Relaxed structures from a DFT study of the aqueous equilibrium [Ga(OH)(H2O)5]²⁺ ⇌ [Ga(OH)2(H2O)4]⁺ + H⁺

They can include metastable forms and fragments. Learned potentials proposed many of the starting structures.

A dissolved species (1 Ga, 11 H and 6 O atoms, charge +2, singlet), relaxed in B3LYP-D4 in a continuum of water:
18
pbc="F F F"
Ga 0.197 0.138 0.014
O -1.137 1.666 0.263
O -1.378 -1.04 0.539
O -0.554 -0.022 -1.888
O 0.619 0.046 2.006
O 1.221 -1.613 -0.275
O 1.652 1.23 -0.303
H -1.88 1.517 0.874
H -0.728 2.511 0.521
H -1.188 -1.796 1.123
H -1.895 -1.389 -0.208
H 0.024 -0.475 -2.527
H -0.815 0.82 -2.302
H -0.096 0.318 2.608
H 1.403 0.563 2.262
H 2.046 -1.513 -0.781
H 0.736 -2.357 -0.674
H 1.773 1.395 -1.25

A dissolved species (1 Ga, 11 H and 6 O atoms, charge +2, singlet), relaxed in B3LYP-D4 in a continuum of water:
18
pbc="F F F"
Ga 0.07 0.008 -0.233
O -0.899 -1.584 0.632
O -1.701 0.776 -0.882
O 0.96 1.785 -0.689
O 0.516 -0.773 -1.847
O -0.415 0.952 1.507
O 1.802 -0.532 0.707
H -0.386 -2.412 0.644
H -1.762 -1.804 0.239
H -2.088 0.313 -1.646
H -2.414 0.898 -0.231
H 1.913 1.721 -0.879
H 0.565 2.263 -1.439
H 0.17 -1.675 -1.909
H -0.544 0.382 2.285
H 0.179 1.673 1.782
H 2.268 -1.283 0.299
H 1.766 -0.708 1.663

A dissolved species (1 Ga, 11 H and 6 O atoms, charge +2, singlet), relaxed in B3LYP-D4 in a continuum of water:
18
pbc="F F F"
Ga -0.133 -0.195 -0.066
O 1.911 -0.066 -0.242
O 0.006 1.794 0.358
O -2.129 0.118 0.213
O -0.345 -1.984 -0.476
O 0.043 -0.501 1.946
O -0.347 0.458 -1.984
H 2.25 -0.222 -1.142
H 0.507 -2.406 -0.663
H 0.853 2.101 0.725
H -2.536 -0.437 0.902
H 0.086 1.293 -2.235
H 0.342 -1.393 2.192
H -2.675 0.006 -0.585
H -0.124 -0.197 -2.668
H -0.697 2.163 0.921
H 0.577 0.129 2.461
H 2.41 -0.662 0.343

A dissolved species (1 Ga, 11 H and 6 O atoms, charge +2, singlet), relaxed in B3LYP-D4 in a continuum of water:
18
pbc="F F F"
Ga 0.273 0.14 -0.065
O -0.048 -1.568 -1.16
O 1.303 -0.935 1.323
O 0.3 1.72 1.228
O -1.042 1.19 -1.226
O -1.357 -0.428 1.028
O 1.766 0.708 -0.99
H -0.79 -1.534 -1.79
H -0.157 -2.393 -0.655
H 2.157 -1.289 1.02
H 0.835 -1.664 1.767
H 1.105 1.789 1.771
H 0.175 2.591 0.812
H -0.717 1.388 -2.122
H -1.947 0.847 -1.323
H -1.809 0.282 1.516
H -2.046 -0.928 0.557
H 2.001 0.084 -1.692

A dissolved species with 12 outer waters (1 Ga, 35 H and 18 O atoms, charge +2, singlet), relaxed in B3LYP-D4 in a continuum of water:
54
pbc="F F F"
Ga -0.822 -0.128 -0.018
O -2.087 1.455 0.42
O -2.442 -1.291 0.53
O -1.612 -0.203 -1.869
O -0.358 -0.26 1.934
O 0.13 -1.823 -0.452
O 0.611 1.068 -0.383
H -2.708 1.27 1.18
H -1.564 2.264 0.644
H -2.194 -2.108 1.076
H -2.936 -1.615 -0.241
H -0.978 -0.251 -2.642
H -2.271 0.515 -2.071
H -0.46 0.587 2.459
H 0.55 -0.602 2.153
H 0.832 -1.827 -1.177
H 0.441 -2.42 0.279
H 0.789 1.24 -1.327
O -3.779 0.561 2.266
H -3.445 0.549 3.176
H -3.542 -0.313 1.899
O -0.469 2.003 3.323
H -0.339 2.633 2.577
H -1.348 2.209 3.678
O -3.443 1.751 -2.023
H -3.209 2.544 -2.531
H -3.144 1.934 -1.108
O 3 0.534 0.565
H 3.365 1.357 0.925
H 2.072 0.767 0.238
O 1.839 -1.927 -2.433
H 1.271 -1.494 -3.107
H 2.587 -1.298 -2.306
O -1.791 -3.394 1.938
H -2.034 -3.293 2.871
H -0.806 -3.451 1.927
O 1.722 1.612 -2.997
H 2.566 1.163 -2.75
H 1.967 2.467 -3.381
O 2.133 -1.14 2.484
H 2.594 -0.543 1.836
H 2.48 -0.922 3.362
O 3.74 0.042 -2.004
H 4.69 0.003 -2.19
H 3.646 0.221 -1.034
O 0.934 -3.375 1.583
H 1.513 -2.7 2.014
H 1.489 -4.147 1.394
O 0.105 -0.318 -3.886
H -0.214 -0.288 -4.8
H 0.679 0.48 -3.75
O -0.113 3.252 0.916
H 0.321 2.544 0.355
H 0.04 4.104 0.483

A dissolved species with 12 outer waters (1 Ga, 35 H and 18 O atoms, charge +2, singlet), relaxed in B3LYP-D4 in a continuum of water:
54
pbc="F F F"
Ga -0.245 0.595 -0.214
O -1.813 1.877 0.039
O -1.604 -0.877 0.009
O -0.634 0.489 -2.227
O 0.062 0.601 1.771
O 1.187 -0.783 -0.497
O 1.012 2.032 -0.365
H -2.517 1.6 0.705
H -1.47 2.768 0.324
H -1.504 -1.498 0.785
H -1.706 -1.445 -0.795
H 0.178 0.727 -2.767
H -1.373 1.092 -2.516
H -0.671 0.323 2.384
H 0.891 0.132 2.065
H 1.996 -0.525 -1.009
H 0.968 -1.723 -0.728
H 1.216 2.23 -1.291
O 3.366 1.337 0.645
H 2.479 1.682 0.32
H 3.863 2.106 0.962
O 3.434 0.054 -1.735
H 3.69 0.555 -0.922
H 4.14 -0.589 -1.903
O -1.517 -2.187 -2.352
H -1.222 -1.318 -2.694
H -2.271 -2.46 -2.898
O 1.249 -3.101 1.81
H 1.712 -2.242 1.918
H 1.177 -3.239 0.847
O -2.664 2.18 -2.618
H -3.51 1.768 -2.853
H -2.658 2.223 -1.639
O 2.402 -0.559 2.364
H 2.896 0.093 1.804
H 2.733 -0.44 3.267
O -1.363 -2.546 2.086
H -1.873 -3.369 2.036
H -0.4 -2.806 2.075
O -3.625 1.216 1.827
H -4.336 0.663 1.468
H -3.126 0.633 2.449
O -1.923 -0.262 3.364
H -1.809 -1.207 3.092
H -1.833 -0.23 4.328
O 0.609 -3.343 -1.04
H -0.185 -3.138 -1.585
H 1.247 -3.745 -1.649
O 1.602 1.181 -3.468
H 1.73 0.905 -4.388
H 2.341 0.774 -2.96
O -0.4 4.099 0.576
H -0.218 4.25 1.516
H 0.289 3.446 0.273

A dissolved species with 12 outer waters (1 Ga, 35 H and 18 O atoms, charge +2, singlet), relaxed in B3LYP-D4 in a continuum of water:
54
pbc="F F F"
Ga 0.152 0.01 -0.098
O -1.299 1.469 0.001
O -1.388 -1.254 0.248
O -0.211 -0.216 -2.102
O 0.394 0.037 1.888
O 1.404 -1.561 -0.169
O 1.513 1.329 -0.376
H -1.99 1.33 0.713
H -0.869 2.335 0.218
H -1.18 -1.949 0.937
H -1.664 -1.764 -0.553
H 0.633 -0.184 -2.651
H -0.831 0.477 -2.464
H 0.062 0.854 2.365
H 1.33 -0.127 2.207
H 2.249 -1.45 -0.682
H 1.03 -2.457 -0.388
H 1.633 1.511 -1.32
O -2.996 1.285 2.025
H -3.255 0.392 2.3
H -3.836 1.807 1.949
O 2.883 -0.322 2.736
H 3.399 0.042 1.974
H 3.129 -1.258 2.79
O 0.381 3.468 0.753
H 0.985 2.805 0.317
H 0.519 4.315 0.306
O -0.566 2.22 3.084
H -0.267 2.851 2.397
H -1.497 2.02 2.848
O 2.055 -0.099 -3.434
H 2.094 -0.65 -4.23
H 2.73 -0.474 -2.819
O 0.279 -3.948 -0.66
H -0.421 -3.689 -1.303
H 0.787 -4.662 -1.073
O -0.708 -3.275 1.837
H -1.444 -3.815 2.163
H -0.349 -3.763 1.063
O -1.953 1.718 -2.709
H -2.823 1.408 -3.004
H -2.022 1.802 -1.735
O 3.706 -1.083 -1.47
H 4.389 -1.766 -1.548
H 4.034 -0.417 -0.814
O -1.615 -2.612 -2.11
H -2.364 -2.78 -2.701
H -1.144 -1.827 -2.463
O 3.935 0.77 0.47
H 4.495 1.56 0.488
H 3.021 1.069 0.167
O -5.23 2.832 1.825
H -5.234 3.35 1.004
H -6.065 2.337 1.803
